Relaxed structures from a DFT study of Sb on In's site in In3AlAs4 (P-43m)

They can include metastable forms and reference structures, such as a clean host or a free molecule. Learned potentials proposed many of the starting structures, and made any amorphous part.

A periodic cell (Al6As24In17Sb, charge +2), relaxed in r2SCAN+rVV10:
48
Lattice="-5.9727 -5.9727 5.9727 -5.9727 5.9727 5.9727 -5.9727 0 -11.9455" pbc="T T T"
As -7.433 1.453 -7.41
In -8.93 -2.924 -6.002
Al -11.897 -0.002 -5.98
Al -5.901 0.021 -5.986
In -8.992 3.057 -5.937
As -7.356 -1.409 -4.583
As -10.479 -4.528 -4.528
As -10.507 1.43 -4.542
As -4.544 1.448 -4.522
Sb -11.945 -2.982 -2.988
In -8.909 0.014 -3.047
In -2.987 -0.005 -2.986
In -11.945 2.989 -2.985
In -5.974 2.991 -2.957
In -14.971 0.015 -2.928
As -10.48 -1.441 -1.445
As -4.538 -1.434 -1.441
As -13.38 1.431 -1.428
As -7.418 1.417 -1.429
As -10.506 4.529 -1.434
In -8.918 -3.052 0.017
Al -11.988 -0.002 0.006
Al -5.981 -0.016 -0.017
Al -0.07 0.023 0.01
In -8.95 2.982 0.009
As -7.413 -1.429 1.413
As -10.493 1.388 1.398
As -4.6 1.438 1.442
As -7.407 4.537 1.442
As -13.379 -1.418 1.456
In -3.014 -0.002 2.915
In -11.898 2.984 2.942
In -5.968 -2.985 2.951
In -8.953 -0.017 2.989
In -6.012 2.986 3.027
In -14.891 0.001 3.065
As -7.4 -4.525 4.519
As -4.533 -1.422 4.516
As -13.31 1.444 4.536
As -10.501 -1.429 4.559
As -7.416 1.392 4.577
As -4.586 4.57 4.58
In -9 -3.056 5.955
Al -11.934 -0.019 5.993
In -8.968 2.982 5.964
As -7.437 -1.444 7.415
As -10.495 1.415 7.401
As -7.406 4.527 7.405

A periodic cell (Al6As24In17Sb), relaxed in r2SCAN+rVV10:
48
Lattice="-5.9727 -5.9727 5.9727 -5.9727 5.9727 5.9727 -5.9727 0 -11.9455" pbc="T T T"
As -7.469 1.321 -7.314
In -8.947 -2.984 -5.985
In -8.972 2.991 -5.959
Al -5.965 -0.034 -5.931
As -10.454 -4.651 -4.632
As -7.401 -1.452 -4.518
As -10.525 1.432 -4.536
As -4.54 1.424 -4.532
Sb -11.938 -2.991 -2.98
In -8.939 0.024 -2.992
In -2.986 -0.015 -2.989
In -11.944 2.994 -2.986
In -5.968 -2.984 -2.946
As -4.536 -1.423 -1.41
As -13.361 1.431 -1.435
As -7.386 1.442 -1.43
As -10.517 4.542 -1.424
As -10.44 -1.324 -1.318
In -8.943 -2.987 0.036
Al -11.945 0.04 0.044
Al -5.969 0.005 0.001
In -8.961 2.978 -0.006
As -13.362 -1.441 1.426
As -7.387 -1.416 1.444
As -4.529 1.428 1.415
As -7.409 4.545 1.412
As -10.515 1.457 1.456
In -5.969 2.989 2.947
In -11.933 -2.982 2.986
In -5.975 -2.988 2.984
In -14.91 -0.029 2.999
In -8.953 0.01 2.986
In -3.006 -0.031 2.971
As -7.402 -4.549 4.528
As -10.525 -1.411 4.529
As -4.553 -1.442 4.546
As -7.394 1.456 4.521
As -4.54 4.524 4.518
As -13.386 1.429 4.558
In -8.973 -2.99 5.933
Al -5.968 0.035 5.935
Al -5.982 5.937 5.929
Al -11.95 0.004 5.973
In -8.955 2.979 5.973
As -7.467 -1.343 7.303
As -10.522 1.438 7.399
As -7.399 4.538 7.396
In -8.97 0.02 8.963

A periodic cell (Al6As24In17Sb, charge -2), relaxed in r2SCAN+rVV10:
48
Lattice="-5.9727 -5.9727 5.9727 -5.9727 5.9727 5.9727 -5.9727 0 -11.9455" pbc="T T T"
In -8.938 -0.03 -8.902
As -10.52 -1.447 -7.36
As -7.331 1.355 -7.363
Al -11.846 0.169 -6.015
In -8.844 2.968 -5.956
In -8.954 -2.996 -5.929
Al -5.962 -0.033 -5.878
As -10.526 -4.617 -4.575
As -13.351 4.561 -4.556
As -7.446 -1.418 -4.471
As -4.559 1.436 -4.487
As -10.423 1.475 -4.498
Sb -12.569 -3.131 -3.607
In -5.991 -2.974 -2.958
In -3 -0.039 -2.996
In -11.931 3.007 -2.993
In -14.844 0.078 -2.942
In -9.069 -0.091 -2.842
As -10.703 -1.576 -1.463
As -16.37 -1.488 -1.483
As -4.532 -1.45 -1.394
As -7.406 1.396 -1.444
As -13.297 1.462 -1.358
As -10.51 4.522 -1.366
In -9.044 -2.914 0.023
Al -11.832 -0.024 0.048
Al -6.009 -0.032 0.007
In -8.931 2.93 0.024
As -4.571 1.325 1.447
As -7.399 4.593 1.35
As -13.362 -1.378 1.48
As -7.459 -1.389 1.456
As -10.486 1.437 1.52
In -5.923 3.069 2.852
In -5.991 -2.927 2.962
In -11.93 -2.927 3.051
In -14.932 0.024 3.078
In -8.965 -0.014 3.129
As -7.315 -4.638 4.446
As -7.306 1.562 4.441
As -13.373 1.476 4.61
As -10.41 -1.565 4.685
Al -11.863 0.009 5.941
Al -5.893 5.891 5.893
In -8.911 2.947 5.986
In -8.662 -3.288 6.232
As -7.848 -0.811 6.815
As -10.516 1.478 7.449

A periodic cell (Al6As24In17Sb, charge -2, atomic moments summing to 0.9 μB), relaxed in r2SCAN+rVV10:
48
Lattice="-5.9727 -5.9727 5.9727 -5.9727 5.9727 5.9727 -5.9727 0 -11.9455" pbc="T T T"
In -8.849 -0.017 -8.852
As -10.467 -1.464 -7.376
As -7.216 1.383 -7.373
As -10.443 4.489 -7.363
Al -11.815 0.145 -6.086
In -8.845 2.879 -5.989
In -9.018 -3.095 -5.873
Al -5.959 -0.097 -5.884
As -7.436 -1.49 -4.489
As -10.449 1.431 -4.496
As -4.52 1.368 -4.487
As -13.349 4.534 -4.543
As -10.644 -4.496 -4.376
Sb -12.732 -2.575 -3.434
In -11.924 2.992 -2.971
In -5.982 2.969 -2.994
In -9.022 -0.114 -2.889
In -14.84 -0.041 -2.896
In -2.939 -0.025 -2.931
As -10.675 -1.58 -1.489
As -4.509 -1.469 -1.389
As -13.328 1.44 -1.367
As -7.383 1.367 -1.429
As -10.47 4.494 -1.373
In -9.021 -3.003 -0.018
Al -17.812 -0.019 0.049
Al -11.879 -0.048 0.016
Al -5.949 -0.028 0.032
In -8.912 2.92 0.024
As -13.371 -1.442 1.434
As -7.449 -1.415 1.421
As -7.387 4.591 1.371
As -10.489 1.407 1.479
As -4.49 1.353 1.482
In -5.893 3.094 2.868
In -5.982 -2.926 2.964
In -14.949 -0.009 2.986
In -11.942 2.969 3.017
In -8.945 -0.013 3.072
As -7.306 1.567 4.411
As -7.3 -4.579 4.548
As -10.502 -1.525 4.575
As -13.365 1.414 4.562
Al -11.88 0.021 5.96
In -8.913 2.921 6.002
In -8.841 -3.1 6.064
As -7.924 -0.7 6.69
As -10.508 1.44 7.483

A periodic cell (Al6As24In17Sb, charge -4), relaxed in r2SCAN+rVV10:
48
Lattice="-5.9727 -5.9727 5.9727 -5.9727 5.9727 5.9727 -5.9727 0 -11.9455" pbc="T T T"
In -8.872 0.001 -8.845
As -7.178 1.444 -7.464
As -10.457 -1.472 -7.35
As -10.464 4.515 -7.343
In -8.824 2.886 -6.034
In -9.04 -3.157 -5.86
Al -6.003 -0.077 -5.92
As -7.465 -1.489 -4.508
As -4.547 1.325 -4.462
As -10.419 1.452 -4.503
As -13.377 4.525 -4.525
As -10.662 -4.522 -4.33
Sb -12.915 -2.401 -3.634
In -5.992 -2.978 -2.952
In -11.926 2.99 -2.966
In -14.648 -0.241 -2.895
In -9.076 -0.157 -2.874
In -2.945 -0.049 -2.899
In -5.964 2.959 -2.941
As -10.704 -1.63 -1.466
As -7.413 1.333 -1.428
As -13.307 1.421 -1.354
As -10.465 4.491 -1.358
As -4.518 -1.496 -1.348
In -9.056 -2.997 0.024
Al -11.828 -0.053 0.036
Al -6.006 -0.068 0.048
In -8.917 2.905 0.042
Al -17.826 -0.028 0.075
As -7.399 4.632 1.333
As -13.325 -1.475 1.44
As -4.544 1.307 1.45
As -7.47 -1.442 1.464
As -10.476 1.406 1.531
In -5.826 3.177 2.783
In -14.938 -0.043 2.945
In -5.961 -2.955 2.978
In -8.916 -0.011 3.147
As -7.261 1.687 4.317
As -7.316 -4.586 4.566
As -10.478 -1.551 4.645
As -13.393 1.427 4.555
Al -5.827 0.221 5.807
Al -11.871 0.064 5.947
In -8.897 2.851 6.031
In -8.735 -3.112 6.226
As -7.959 -0.458 6.442
As -10.472 1.377 7.546

A periodic cell (Al6As24In17Sb, charge -3, atomic moments summing to 0.5 μB), relaxed in r2SCAN+rVV10:
48
Lattice="-5.9727 -5.9727 5.9727 -5.9727 5.9727 5.9727 -5.9727 0 -11.9455" pbc="T T T"
In -8.873 -0.002 -8.866
As -10.467 -1.452 -7.356
As -7.215 1.417 -7.421
Al -11.79 0.201 -6.061
In -8.824 2.894 -5.992
In -9.018 -3.108 -5.882
Al -5.981 -0.071 -5.898
As -7.451 -1.478 -4.497
As -4.548 1.365 -4.474
As -10.406 1.453 -4.472
As -13.351 4.538 -4.547
As -10.668 -4.492 -4.389
Sb -12.9 -2.623 -3.619
In -5.983 -2.988 -2.956
In -11.929 2.994 -2.972
In -5.972 2.992 -2.952
In -14.719 -0.106 -2.923
In -2.962 -0.046 -2.939
In -9.047 -0.149 -2.846
As -10.695 -1.628 -1.472
As -16.391 -1.479 -1.413
As -4.516 -1.484 -1.371
As -7.396 1.356 -1.432
As -10.479 4.501 -1.364
As -13.298 1.426 -1.35
In -9.042 -2.975 0.02
Al -11.825 -0.061 0.037
Al -5.998 -0.062 0.034
Al -17.812 -0.025 0.019
In -8.916 2.915 0.028
As -7.392 4.605 1.347
As -13.358 -1.427 1.456
As -7.46 -1.429 1.454
As -4.55 1.302 1.451
As -10.475 1.412 1.515
In -5.866 3.114 2.821
In -5.966 -2.933 2.977
In -14.959 0.013 2.993
In -8.933 -0.016 3.121
As -7.273 1.61 4.382
As -7.31 -4.606 4.514
As -10.461 -1.555 4.639
As -13.379 1.438 4.576
Al -11.87 0.035 5.949
In -8.901 2.888 6.015
In -8.748 -3.174 6.182
As -7.954 -0.546 6.569
As -10.495 1.42 7.51

A periodic cell (Al6As24In17Sb, charge -1, atomic moments summing to 0.5 μB), relaxed in r2SCAN+rVV10:
48
Lattice="-5.9727 -5.9727 5.9727 -5.9727 5.9727 5.9727 -5.9727 0 -11.9455" pbc="T T T"
In -8.873 0.039 -8.96
As -7.402 1.24 -7.123
In -8.955 -2.901 -5.966
In -8.899 3.015 -5.925
Al -5.913 -0.088 -5.772
As -10.404 -4.626 -4.59
As -13.32 4.551 -4.555
As -4.489 1.443 -4.472
As -10.478 1.471 -4.533
As -7.417 -1.464 -4.412
Sb -12.512 -3.485 -3.421
In -14.878 0.063 -2.999
In -11.936 2.983 -2.969
In -5.995 2.966 -2.961
In -9.082 -0.071 -2.896
In -2.938 0.01 -2.932
As -10.769 -1.592 -1.586
As -16.403 -1.458 -1.487
As -4.535 -1.425 -1.417
As -7.437 1.398 -1.421
As -13.37 1.466 -1.384
As -10.519 4.533 -1.373
In -9.085 -2.886 -0.051
Al -17.835 -0.037 -0.041
Al -11.895 -0.029 -0.031
Al -5.968 0.013 0.008
In -8.942 2.976 0.027
As -7.429 -1.418 1.406
As -10.515 1.427 1.439
As -4.48 1.44 1.394
As -7.391 4.576 1.42
As -13.347 -1.388 1.475
In -5.919 3.017 2.903
In -5.982 -2.964 2.961
In -8.956 0.007 2.991
In -11.946 2.932 3.044
In -14.894 -0.007 3.087
As -10.534 -1.417 4.54
As -4.542 -1.39 4.497
As -7.387 1.523 4.453
As -7.342 -4.528 4.567
As -13.398 1.464 4.637
Al -5.915 0.163 5.864
In -8.896 -2.916 5.973
Al -11.929 0.026 5.988
In -8.927 3.007 5.973
As -7.378 -1.176 7.234
As -10.495 1.464 7.405

A periodic cell (Al6As24In17Sb, charge +1, atomic moments summing to 0.6 μB), relaxed in r2SCAN+rVV10:
48
Lattice="-5.9727 -5.9727 5.9727 -5.9727 5.9727 5.9727 -5.9727 0 -11.9455" pbc="T T T"
As -7.446 1.389 -7.364
In -8.937 -2.952 -5.992
Al -11.922 0.013 -5.99
Al -5.927 -0.006 -5.962
In -8.981 3.025 -5.954
As -10.468 -4.589 -4.58
As -7.374 -1.427 -4.553
As -10.514 1.431 -4.542
As -4.537 1.438 -4.531
Sb -11.943 -2.99 -2.985
In -14.961 0.021 -2.952
In -8.925 0.018 -3.021
In -2.984 -0.006 -2.987
In -11.942 2.991 -2.986
In -5.967 2.984 -2.974
As -10.466 -1.388 -1.39
As -4.533 -1.428 -1.425
As -13.371 1.432 -1.431
As -7.404 1.428 -1.429
As -10.506 4.537 -1.436
In -8.929 -3.013 0.022
Al -11.967 0.014 0.02
Al -5.976 -0.008 -0.009
Al -0.041 -0.007 -0.01
In -8.956 2.983 0
As -13.369 -1.435 1.439
As -7.402 -1.421 1.433
As -10.507 1.421 1.421
As -4.564 1.432 1.425
As -7.408 4.541 1.428
In -3.014 -0.012 2.948
In -5.974 -2.988 2.973
In -14.895 -0.012 3.024
In -8.958 0 2.988
In -11.917 2.985 2.986
In -5.99 2.983 2.984
As -7.403 -4.535 4.53
As -10.515 -1.422 4.541
As -4.545 -1.432 4.534
As -13.348 1.436 4.546
As -4.568 4.547 4.55
As -7.405 1.422 4.552
In -8.986 -3.015 5.95
Al -11.942 -0.009 5.982
In -8.961 2.98 5.973
As -7.45 -1.393 7.368
As -10.512 1.426 7.402
As -7.406 4.533 7.408

A periodic cell (Al12As48In35Sb, charge +2), relaxed in r2SCAN+rVV10:
96
Lattice="5.9727 11.9455 5.9727 5.9727 5.9727 -11.9455 -5.9727 11.9455 -5.9727" pbc="T T T"
In 3.024 17.892 -14.866
As 4.544 13.349 -13.358
As 1.427 16.465 -13.376
As 4.54 25.311 -13.364
In 3.004 14.928 -11.931
Al 0.058 17.908 -11.935
In 3.031 20.843 -11.911
As 4.513 10.514 -10.516
As 1.43 13.369 -10.519
As -1.43 16.51 -10.545
As 4.55 16.497 -10.518
As 1.428 19.349 -10.498
As 4.539 22.468 -10.519
Sb 5.975 8.966 -8.955
In 0 14.948 -8.961
In 5.977 14.953 -8.958
In 5.975 20.899 -8.961
In 2.982 23.883 -8.953
In 5.971 26.85 -8.96
In 2.948 11.98 -8.895
In 2.998 17.915 -8.949
In 0.007 20.909 -8.936
As 4.512 7.407 -7.407
As 1.383 10.523 -7.398
As 7.437 10.516 -7.402
As -1.446 13.378 -7.402
As 4.548 13.395 -7.402
As 1.431 16.494 -7.401
As 7.404 16.499 -7.4
As 4.542 19.355 -7.401
As 1.431 22.466 -7.392
As 7.408 22.47 -7.4
As 4.545 25.308 -7.4
Al -0.019 11.962 -5.954
Al 5.921 11.955 -5.961
In 2.98 14.942 -5.963
In 8.946 14.926 -5.987
In -2.949 15 -6.001
Al 0.024 17.936 -5.973
Al 5.954 17.909 -5.985
Al 11.889 17.907 -5.982
In 8.917 20.845 -6.009
In 2.985 20.905 -5.971
Al 5.968 23.881 -5.967
In 2.992 26.87 -5.981
In 2.948 9.027 -5.941
As 1.434 7.397 -4.556
As 7.408 13.347 -4.566
As -1.444 10.515 -4.541
As 4.549 10.516 -4.524
As -4.518 13.38 -4.539
As 1.433 13.371 -4.546
As -1.386 16.492 -4.543
As 4.545 16.49 -4.544
As 10.516 16.467 -4.542
As 7.362 19.349 -4.545
As 1.433 19.361 -4.529
As 4.533 22.47 -4.544
In 8.919 17.889 -3.05
In 3.004 5.991 -2.991
In 0.006 8.954 -2.975
In 2.987 11.961 -2.975
In 0.036 14.936 -2.981
In 5.975 14.923 -3.007
In 2.988 17.92 -2.989
In -2.944 17.952 -3.048
In -0.004 20.913 -2.974
In 5.936 20.907 -2.987
In 2.972 23.895 -2.992
As 1.428 4.545 -1.453
As 4.552 7.402 -1.421
As 1.437 10.514 -1.428
As -1.386 13.373 -1.425
As 4.557 13.381 -1.43
As 1.442 16.494 -1.424
As 7.41 16.487 -1.435
As 4.536 19.347 -1.425
As 1.427 22.483 -1.402
Al 0.058 5.984 -0.01
In 3.005 8.972 -0.004
Al 0.026 11.936 0.013
Al 5.974 11.946 -0.002
In 2.997 14.932 -0.005
Al 0.004 17.905 -0.004
Al 5.973 17.918 -0.016
In 2.976 20.896 0.003
As 1.431 7.423 1.429
As 4.554 10.522 1.433
As 1.439 13.382 1.428
As 7.403 13.377 1.42
As 4.552 16.496 1.416
As 1.425 19.336 1.426
In 2.982 11.94 2.974
In 5.972 14.933 2.96
In 2.993 17.912 2.974
As 4.547 13.379 4.525

A periodic cell (Al12As48In35Sb), relaxed in r2SCAN+rVV10:
96
Lattice="5.9727 11.9455 5.9727 5.9727 5.9727 -11.9455 -5.9727 11.9455 -5.9727" pbc="T T T"
As 1.424 16.483 -13.374
As 4.538 19.346 -13.375
In 2.986 14.927 -11.944
Al 0.005 17.876 -11.905
Al 5.967 17.917 -11.943
In 2.999 20.899 -11.92
As 4.487 10.592 -10.598
As 1.423 13.369 -10.527
As -1.432 16.461 -10.496
As 4.541 16.489 -10.516
As 1.425 19.342 -10.508
As 7.393 19.341 -10.514
As 4.551 22.466 -10.508
Sb 5.983 8.952 -8.955
In 2.976 11.965 -8.951
In 0.009 14.914 -8.955
In 5.971 14.934 -8.958
In 2.987 17.915 -8.953
In 5.97 20.902 -8.957
In 2.986 23.888 -8.955
In 8.956 23.885 -8.96
In 5.971 26.868 -8.959
As 1.433 10.511 -7.402
As -1.412 13.357 -7.409
As 4.545 13.38 -7.392
As 1.427 16.483 -7.401
As 7.401 16.486 -7.4
As 4.548 19.341 -7.4
As 1.428 22.459 -7.398
As 7.396 22.458 -7.405
As 4.544 25.315 -7.398
As 4.476 7.303 -7.31
As 7.464 10.614 -7.304
Al -0.005 5.972 -5.964
Al 0.006 11.939 -5.971
In -2.968 14.927 -6
In 2.986 14.937 -5.966
In 8.957 14.926 -5.974
Al -0.002 17.907 -5.977
Al 5.973 17.912 -5.971
In 2.988 20.898 -5.977
In 8.947 20.888 -5.993
Al 5.97 23.881 -5.974
In 2.984 26.868 -5.97
In 2.97 8.959 -5.945
Al 5.968 11.985 -5.926
As -1.42 10.506 -4.556
As -4.481 13.268 -4.648
As 1.431 19.331 -4.559
As 1.417 7.394 -4.528
As 4.544 10.519 -4.536
As 1.429 13.371 -4.544
As 7.403 13.399 -4.512
As -1.434 16.484 -4.545
As 4.547 16.489 -4.539
As 10.52 16.482 -4.547
As 7.4 19.342 -4.542
As 4.545 22.454 -4.546
In 2.988 5.968 -2.987
In -0.004 8.963 -2.988
In 5.971 8.956 -2.979
In -2.971 11.919 -2.985
In 2.979 11.944 -2.979
In 0 14.928 -2.986
In 5.96 14.939 -2.961
In 2.983 17.913 -2.988
In 8.939 17.887 -2.991
In 0.004 20.886 -3.01
In 5.97 20.899 -2.984
In 2.99 23.887 -2.991
As 1.435 22.431 -1.461
As 1.424 4.541 -1.431
As -1.437 7.411 -1.443
As 4.541 7.397 -1.425
As 1.42 10.518 -1.425
As 4.535 13.368 -1.419
As 1.426 16.485 -1.428
As 7.389 16.484 -1.408
As 4.543 19.338 -1.43
As -1.415 19.353 -1.424
Al 0.005 6.001 -0.031
In 2.985 8.961 -0.002
Al 5.97 11.939 0
In 2.978 14.925 0.004
Al 0.003 17.914 0.002
In 2.986 20.897 -0.005
Al -0.006 23.84 -0.049
As 1.426 7.405 1.426
As 4.544 10.513 1.425
As 7.398 13.365 1.428
As 4.539 16.484 1.427
As 1.43 19.344 1.428
In 3.003 5.998 2.982
In 2.981 11.937 2.979
In 5.971 14.926 2.981
As 4.544 13.363 4.534

A periodic cell (Al12As48In35Sb, charge +1, atomic moments summing to 0.6 μB), relaxed in r2SCAN+rVV10:
96
Lattice="5.9727 11.9455 5.9727 5.9727 5.9727 -11.9455 -5.9727 11.9455 -5.9727" pbc="T T T"
In 3.015 17.892 -14.9
As 4.54 13.37 -13.374
As 1.425 16.477 -13.375
As 4.548 25.322 -13.368
In 2.994 14.931 -11.939
Al 0.028 17.892 -11.92
In 3.015 20.873 -11.916
As 4.493 10.564 -10.562
As 1.426 13.374 -10.523
As -1.432 16.485 -10.519
As 4.544 16.494 -10.517
As 1.425 19.347 -10.505
As 4.546 22.468 -10.512
Sb 5.973 8.959 -8.958
In 0.002 14.932 -8.958
In 5.974 14.945 -8.958
In 2.992 17.918 -8.951
In 5.973 20.901 -8.959
In 2.984 23.888 -8.954
In 5.971 26.861 -8.96
In 2.96 11.975 -8.924
In 0.002 20.907 -8.945
As 1.408 10.518 -7.401
As 7.453 10.565 -7.353
As -1.43 13.368 -7.406
As 4.546 13.388 -7.398
As 1.428 16.49 -7.403
As 7.403 16.495 -7.4
As 4.545 19.35 -7.399
As 1.43 22.464 -7.396
As 7.401 22.466 -7.404
As 4.545 25.313 -7.399
As 4.489 7.352 -7.35
Al -0.006 11.952 -5.963
In 2.982 14.942 -5.965
In 8.952 14.929 -5.979
In -2.957 14.966 -6.002
Al 0.01 17.922 -5.977
Al 5.966 17.913 -5.977
In 2.986 20.904 -5.973
In 8.933 20.871 -6
Al 5.971 23.884 -5.971
In 2.988 26.87 -5.976
In 2.957 8.995 -5.943
Al 5.944 11.968 -5.948
As -4.491 13.323 -4.596
As 1.425 7.396 -4.541
As -1.431 10.511 -4.549
As 4.545 10.519 -4.531
As 1.43 13.374 -4.545
As 7.404 13.373 -4.542
As -1.411 16.49 -4.544
As 4.546 16.491 -4.542
As 10.519 16.478 -4.544
As 1.431 19.346 -4.546
As 7.384 19.348 -4.542
As 4.54 22.464 -4.546
In 2.995 5.98 -2.988
In -0.001 8.959 -2.982
In 2.983 11.954 -2.977
In 0.017 14.934 -2.983
In 5.968 14.931 -2.985
In -2.958 17.949 -3.019
In 2.986 17.919 -2.989
In 8.93 17.891 -3.017
In 0.001 20.901 -2.992
In 5.953 20.904 -2.986
In 2.981 23.891 -2.992
As 1.425 4.545 -1.441
As 4.545 7.402 -1.424
As 1.427 10.517 -1.428
As -1.412 13.375 -1.428
As 4.546 13.375 -1.426
As 1.434 16.492 -1.426
As 7.4 16.485 -1.423
As 4.54 19.344 -1.427
As 1.431 22.458 -1.431
Al 0.029 5.994 -0.021
In 2.994 8.969 -0.004
Al 0.008 11.941 0.006
Al 5.972 11.944 0
In 2.988 14.93 -0.001
Al 0.003 17.911 -0.001
Al 5.971 17.918 -0.003
In 2.981 20.897 -0.001
As 1.428 7.415 1.427
As 4.548 10.519 1.43
As 1.429 13.377 1.427
As 7.4 13.372 1.424
As 4.545 16.492 1.423
As 1.427 19.341 1.427
In 2.982 11.943 2.977
In 5.971 14.931 2.971
In 2.987 17.915 2.981
As 4.547 13.373 4.532
Al 5.945 11.918 5.946

A periodic cell (Al6As24In17Sb), relaxed in r2SCAN+rVV10:
48
Lattice="-5.9727 -5.9727 5.9727 -5.9727 5.9727 5.9727 -5.9727 0 -11.9455" pbc="T T T"
As -7.382 -1.418 -10.505
In -8.986 -0.045 -8.91
As -7.409 1.385 -7.275
In -8.9 -2.894 -5.971
Al -11.878 0.075 -5.987
Al -5.887 -0.006 -5.889
In -8.936 3.068 -5.927
As -10.367 -4.602 -4.579
As -7.397 -1.37 -4.485
As -10.443 1.444 -4.532
As -4.471 1.459 -4.514
Sb -12.672 -3.711 -3.702
In -6.009 2.943 -3.002
In -11.935 2.97 -3.006
In -9.061 -0.08 -2.863
In -14.933 0.048 -2.912
In -2.964 -0.001 -2.948
As -10.764 -1.608 -1.61
As -7.398 -4.472 -1.365
As -4.55 -1.437 -1.437
As -7.426 1.405 -1.419
As -13.35 1.458 -1.39
As -10.519 4.523 -1.408
In -9.065 -2.862 -0.073
Al -11.865 -0.043 -0.052
Al -17.873 -0.019 -0.023
Al -5.967 0.004 0.002
In -8.931 2.995 0.02
As -7.425 -1.415 1.409
As -10.495 1.428 1.417
As -4.505 1.424 1.416
As -7.385 4.567 1.44
As -13.347 -1.371 1.46
In -6.013 -3.008 2.939
In -5.975 2.95 2.941
In -8.959 0.005 2.99
In -11.945 2.964 2.964
In -14.869 -0.01 3.112
As -4.596 -1.468 4.546
As -10.579 -1.404 4.502
As -7.401 1.441 4.546
As -4.545 4.503 4.507
As -7.388 -4.525 4.563
In -8.996 -2.913 5.923
Al -11.937 0.033 5.988
In -8.943 3.015 5.971
As -7.413 -1.301 7.368
As -10.475 1.439 7.41

A periodic cell (Al6As24In17Sb, charge +2), relaxed in HSE06:
48
Lattice="-5.9727 -5.9727 5.9727 -5.9727 5.9727 5.9727 -5.9727 0 -11.9455" pbc="T T T"
As -7.431 1.454 -7.416
In -8.924 -2.924 -6.005
Al -11.9 0.009 -5.986
Al -5.902 0.016 -5.978
In -8.993 3.053 -5.94
As -7.362 -1.411 -4.576
As -10.486 -4.519 -4.529
As -10.506 1.433 -4.539
As -4.536 1.447 -4.525
Sb -11.945 -2.98 -2.984
In -8.909 0.017 -3.043
In -2.983 -0.009 -2.986
In -11.942 2.997 -2.987
In -5.972 2.985 -2.962
In -14.973 0.017 -2.931
As -10.485 -1.442 -1.444
As -4.534 -1.434 -1.44
As -13.378 1.433 -1.433
As -7.414 1.42 -1.431
As -10.503 4.531 -1.432
In -8.913 -3.051 0.02
Al -11.987 0.009 0.014
Al -5.98 -0.017 -0.016
Al -0.069 0.014 0.006
In -8.947 2.98 0.008
As -7.409 -1.434 1.417
As -10.493 1.399 1.408
As -4.59 1.437 1.44
As -7.407 4.536 1.441
As -13.379 -1.423 1.451
In -3.021 -0.009 2.918
In -5.968 -2.988 2.96
In -8.956 -0.024 2.987
In -11.904 2.984 2.953
In -6.008 2.984 3.018
In -14.894 -0.008 3.057
As -7.403 -4.524 4.526
As -4.535 -1.424 4.524
As -13.324 1.438 4.534
As -10.507 -1.432 4.556
As -7.42 1.4 4.566
As -4.579 4.565 4.574
In -9.004 -3.051 5.951
Al -11.935 -0.017 5.992
In -8.969 2.981 5.963
As -7.428 -1.445 7.416
As -10.497 1.419 7.404
As -7.412 4.53 7.406

A periodic cell (Al6As24In17Sb, charge +1, net moment 1 μB), relaxed in HSE06:
48
Lattice="-5.9727 -5.9727 5.9727 -5.9727 5.9727 5.9727 -5.9727 0 -11.9455" pbc="T T T"
As -7.446 1.389 -7.364
In -8.937 -2.952 -5.992
Al -11.922 0.013 -5.99
Al -5.927 -0.006 -5.962
In -8.981 3.025 -5.954
As -10.468 -4.589 -4.58
As -7.374 -1.427 -4.553
As -10.514 1.431 -4.542
As -4.537 1.438 -4.531
Sb -11.943 -2.99 -2.985
In -14.961 0.021 -2.952
In -8.925 0.018 -3.021
In -2.984 -0.006 -2.987
In -11.942 2.991 -2.986
In -5.967 2.984 -2.974
As -10.466 -1.388 -1.39
As -4.533 -1.428 -1.425
As -13.371 1.432 -1.431
As -7.404 1.428 -1.429
As -10.506 4.537 -1.436
In -8.929 -3.013 0.022
Al -11.967 0.014 0.02
Al -5.976 -0.008 -0.009
Al -0.041 -0.007 -0.01
In -8.956 2.983 0
As -13.369 -1.435 1.439
As -7.402 -1.421 1.433
As -10.507 1.421 1.421
As -4.564 1.432 1.425
As -7.408 4.541 1.428
In -3.014 -0.012 2.948
In -5.974 -2.988 2.973
In -14.895 -0.012 3.024
In -8.958 0 2.988
In -11.917 2.985 2.986
In -5.99 2.983 2.984
As -7.403 -4.535 4.53
As -10.515 -1.422 4.541
As -4.545 -1.432 4.534
As -13.348 1.436 4.546
As -4.568 4.547 4.55
As -7.405 1.422 4.552
In -8.986 -3.015 5.95
Al -11.942 -0.009 5.982
In -8.961 2.98 5.973
As -7.45 -1.393 7.368
As -10.512 1.426 7.402
As -7.406 4.533 7.408

A periodic cell (Al6As24In17Sb), relaxed in HSE06:
48
Lattice="-5.9727 -5.9727 5.9727 -5.9727 5.9727 5.9727 -5.9727 0 -11.9455" pbc="T T T"
As -7.456 1.333 -7.328
In -8.95 -2.986 -5.979
In -8.967 2.99 -5.968
Al -5.963 -0.03 -5.935
As -10.464 -4.641 -4.62
As -7.401 -1.45 -4.519
As -10.518 1.436 -4.536
As -4.537 1.428 -4.53
Sb -11.937 -2.988 -2.981
In -8.944 0.017 -2.99
In -2.986 -0.016 -2.988
In -11.943 2.991 -2.986
In -5.971 -2.983 -2.946
As -4.536 -1.425 -1.411
As -13.367 1.436 -1.437
As -7.393 1.442 -1.433
As -10.516 4.539 -1.428
As -10.451 -1.335 -1.326
In -8.946 -2.986 0.03
Al -11.95 0.037 0.04
Al -5.972 0.006 0.002
In -8.963 2.978 -0.005
As -13.366 -1.445 1.429
As -7.394 -1.418 1.447
As -4.527 1.428 1.416
As -7.407 4.544 1.414
As -10.52 1.458 1.454
In -5.967 2.987 2.947
In -11.934 -2.983 2.987
In -5.974 -2.986 2.984
In -14.913 -0.026 2.996
In -8.954 0.015 2.986
In -3.002 -0.028 2.972
As -7.404 -4.546 4.526
As -10.519 -1.414 4.527
As -4.549 -1.444 4.546
As -7.39 1.455 4.523
As -4.542 4.524 4.517
As -13.387 1.429 4.555
In -8.969 -2.989 5.939
Al -5.965 0.032 5.941
Al -5.982 5.942 5.933
Al -11.947 0.004 5.973
In -8.953 2.978 5.974
As -7.459 -1.353 7.314
As -10.518 1.439 7.404
As -7.4 4.536 7.4
In -8.967 0.015 8.963
